Relaxed structures: HfCl2Br2

In HfCl2Br2, one Br atom in 12 was replaced by S, Se or Te. All runs used one cell of 30 atoms, in which the atoms and the lattice relaxed.

HfCl2Br2 (P2/c), relaxed in r2SCAN+D3(BJ):
{"group": "P2/c", "cell": {"a": 6.34, "b": 7.949, "c": 6.194, "beta": 104.16}, "sites": [["Br", "4g", 0.2382, 0.3528, 0.0294], ["Cl", "4g", 0.2784, 0.0989, 0.5214], ["Hf", "2f", 0.5, 0.1525, 0.25]]}

HfCl2Br2 (P2/c), relaxed in rVV10:
{"group": "P2/c", "cell": {"a": 6.255, "b": 7.923, "c": 6.2, "beta": 103.71}, "sites": [["Br", "4g", 0.2651, 0.359, 0.4756], ["Cl", "4g", 0.2283, 0.1004, 0.9769], ["Hf", "2e", 0, 0.1563, 0.25]]}

S substituting for Br in HfCl2Br2 (P2/c), 1 in 12, spin-polarized, relaxed in r2SCAN+D3(BJ):
30
Lattice="7.8712 -0.0155 -6.1294 1.5332 -7.979 -6.0339 -4.7989 7.9431 -5.87" pbc="T T T"
Hf 4.249 1.121 -16.519
Cl 5.329 -0.755 -15.087
Cl 2.371 0.692 -14.928
Hf 3.435 -1.235 -13.516
Br 4.782 -2.816 -12.192
Cl 4.488 0.782 -12.151
Cl -1.824 0.7 -12.055
Br 7.848 -5.056 -11.882
Cl 1.631 -0.821 -11.885
Br 1.353 2.778 -11.843
Hf 2.681 1.198 -10.515
Br 3.978 -5.182 -9.217
S -2.408 2.751 -9.159
Br 3.995 2.788 -9.174
Cl 3.741 -0.797 -9.139
Br 6.93 -2.844 -8.972
Cl 0.856 0.767 -8.891
Br 0.617 -2.826 -8.847
Br 0.643 5.109 -8.816
Hf 1.924 -1.226 -7.512
Br 3.241 -2.819 -6.178
Cl 2.971 0.774 -6.133
Br -3.109 5.099 -6.055
Cl 6.418 -0.825 -6.031
Cl 0.096 -0.808 -5.895
Br -0.181 2.773 -5.858
Hf 1.14 1.191 -4.509
Cl 2.192 -0.81 -3.146
Cl -0.681 0.767 -2.889
Hf 0.378 -1.239 -1.504

S substituting for Br in HfCl2Br2 (P2/c), 1 in 12, spin-polarized, relaxed in rVV10:
30
Lattice="7.8232 -0.0155 -6.1768 1.5534 -7.9299 -6.0427 -4.7123 7.8951 -5.8417" pbc="T T T"
Hf 4.315 1.151 -16.531
Cl 5.397 -0.772 -15.107
Cl 2.399 0.708 -14.948
Hf 3.469 -1.261 -13.538
Br 4.807 -2.861 -12.177
Cl 4.556 0.787 -12.162
Br 7.802 -4.994 -11.989
Cl -1.689 0.721 -12.028
Cl 1.644 -0.831 -11.902
Br 1.41 2.819 -11.9
Hf 2.722 1.221 -10.527
Br 3.992 -5.082 -9.2
Br 6.916 -2.888 -9.062
Cl 3.8 -0.81 -9.145
S -2.333 2.822 -9.115
Br 4.022 2.824 -9.136
Br 0.659 -2.868 -8.904
Cl 0.863 0.776 -8.91
Br 0.666 5.023 -8.871
Hf 1.951 -1.252 -7.522
Br 3.251 -2.861 -6.14
Cl 6.348 -0.835 -6.084
Cl 3.018 0.783 -6.137
Br -3.023 5.021 -5.979
Cl 0.092 -0.823 -5.909
Br -0.16 2.801 -5.931
Hf 1.152 1.216 -4.52
Cl 2.229 -0.809 -3.145
Cl -0.697 0.78 -2.901
Hf 0.387 -1.257 -1.5

Se substituting for Br in HfCl2Br2 (P2/c), 1 in 12, spin-polarized, relaxed in r2SCAN+D3(BJ):
30
Lattice="7.8833 -0.012 -6.1279 1.5259 -8.0119 -6.0404 -4.7906 7.9554 -5.8538" pbc="T T T"
Hf 4.241 1.116 -16.52
Cl 5.338 -0.759 -15.085
Cl 2.375 0.676 -14.92
Hf 3.453 -1.248 -13.512
Br 4.795 -2.83 -12.184
Cl -1.839 0.691 -12.053
Cl 4.503 0.767 -12.139
Br 7.815 -5.1 -11.916
Cl 1.643 -0.836 -11.884
Br 1.362 2.762 -11.837
Hf 2.692 1.182 -10.509
Br 3.974 -5.221 -9.225
Br 4 2.773 -9.164
Cl 3.747 -0.815 -9.132
Se -2.355 2.827 -9.093
Br 6.952 -2.855 -8.965
Cl 0.863 0.747 -8.89
Br 0.621 -2.847 -8.846
Br 0.687 5.125 -8.817
Hf 1.926 -1.245 -7.51
Br 3.243 -2.839 -6.176
Cl 2.976 0.755 -6.13
Cl 6.419 -0.818 -6.031
Br -3.112 5.13 -6.004
Cl 0.099 -0.82 -5.894
Br -0.17 2.769 -5.859
Hf 1.146 1.181 -4.509
Cl 2.194 -0.816 -3.137
Cl -0.684 0.757 -2.898
Hf 0.373 -1.237 -1.497

Se substituting for Br in HfCl2Br2 (P2/c), 1 in 12, spin-polarized, relaxed in rVV10:
30
Lattice="7.7849 -0.0144 -6.144 1.5084 -7.9783 -6.0574 -4.724 7.9144 -5.8572" pbc="T T T"
Hf 4.208 1.134 -16.543
Cl 5.315 -0.789 -15.124
Cl 2.314 0.68 -14.939
Hf 3.409 -1.282 -13.54
Br 4.749 -2.88 -12.178
Cl 4.497 0.767 -12.166
Cl -1.761 0.699 -12.077
Br 7.679 -5.06 -11.99
Cl 1.584 -0.856 -11.899
Br 1.346 2.796 -11.897
Hf 2.666 1.199 -10.529
Br 3.944 -5.139 -9.225
Cl 3.746 -0.835 -9.15
Br 3.968 2.805 -9.145
Se -2.313 2.879 -9.08
Br 6.872 -2.899 -9.024
Br 0.602 -2.894 -8.892
Cl 0.813 0.753 -8.905
Br 0.667 5.046 -8.868
Hf 1.902 -1.274 -7.522
Br 3.21 -2.884 -6.145
Cl 2.984 0.763 -6.147
Cl 6.301 -0.838 -6.044
Br -3.046 5.053 -5.973
Cl 0.057 -0.83 -5.9
Br -0.18 2.804 -5.917
Hf 1.135 1.208 -4.519
Cl 2.213 -0.818 -3.146
Cl -0.713 0.772 -2.9
Hf 0.372 -1.258 -1.494

Te substituting for Br in HfCl2Br2 (P2/c), 1 in 12, spin-polarized, relaxed in r2SCAN+D3(BJ):
30
Lattice="7.8377 -0.0047 -6.0871 1.4544 -8.1355 -6.07 -4.8048 8.0282 -5.877" pbc="T T T"
Hf 4.083 1.085 -16.553
Cl 5.225 -0.781 -15.119
Cl 2.253 0.622 -14.921
Hf 3.374 -1.286 -13.524
Br 4.725 -2.861 -12.196
Cl 4.426 0.732 -12.154
Cl -1.955 0.648 -12.133
Br 7.639 -5.234 -11.93
Cl 1.566 -0.875 -11.89
Br 1.279 2.731 -11.844
Hf 2.619 1.152 -10.522
Br 3.898 -5.362 -9.264
Br 3.929 2.749 -9.186
Cl 3.677 -0.845 -9.149
Te -2.346 2.939 -9.069
Br 6.889 -2.87 -8.915
Cl 0.799 0.714 -8.893
Br 0.544 -2.885 -8.836
Br 0.712 5.197 -8.812
Hf 1.862 -1.277 -7.52
Br 3.202 -2.872 -6.207
Cl 2.931 0.724 -6.146
Cl 6.347 -0.815 -5.987
Br -3.158 5.222 -5.983
Cl 0.056 -0.833 -5.888
Br -0.191 2.776 -5.834
Hf 1.126 1.166 -4.507
Cl 2.167 -0.837 -3.137
Cl -0.71 0.74 -2.904
Hf 0.344 -1.245 -1.489

Te substituting for Br in HfCl2Br2 (P2/c), 1 in 12, spin-polarized, relaxed in rVV10:
30
Lattice="7.749 -0.0099 -6.1084 1.4463 -8.0912 -6.0874 -4.7354 7.9752 -5.8713" pbc="T T T"
Hf 4.061 1.093 -16.579
Cl 5.223 -0.812 -15.15
Cl 2.205 0.62 -14.941
Hf 3.35 -1.323 -13.549
Br 4.689 -2.916 -12.179
Cl 4.436 0.731 -12.178
Cl -1.866 0.652 -12.147
Br 7.533 -5.179 -12.015
Cl 1.521 -0.896 -11.908
Br 1.274 2.76 -11.901
Hf 2.608 1.167 -10.54
Br 3.877 -5.265 -9.256
Cl 3.686 -0.868 -9.164
Br 3.913 2.778 -9.163
Br 6.819 -2.918 -8.981
Te -2.297 2.971 -9.043
Br 0.534 -2.935 -8.886
Cl 0.761 0.719 -8.909
Br 0.718 5.104 -8.871
Hf 1.843 -1.308 -7.533
Br 3.177 -2.917 -6.174
Cl 2.945 0.734 -6.161
Cl 6.233 -0.84 -6.011
Cl 0.02 -0.842 -5.895
Br -0.194 2.819 -5.885
Br -3.092 5.136 -5.935
Hf 1.122 1.195 -4.515
Cl 2.19 -0.838 -3.144
Cl -0.736 0.755 -2.907
Hf 0.344 -1.264 -1.486
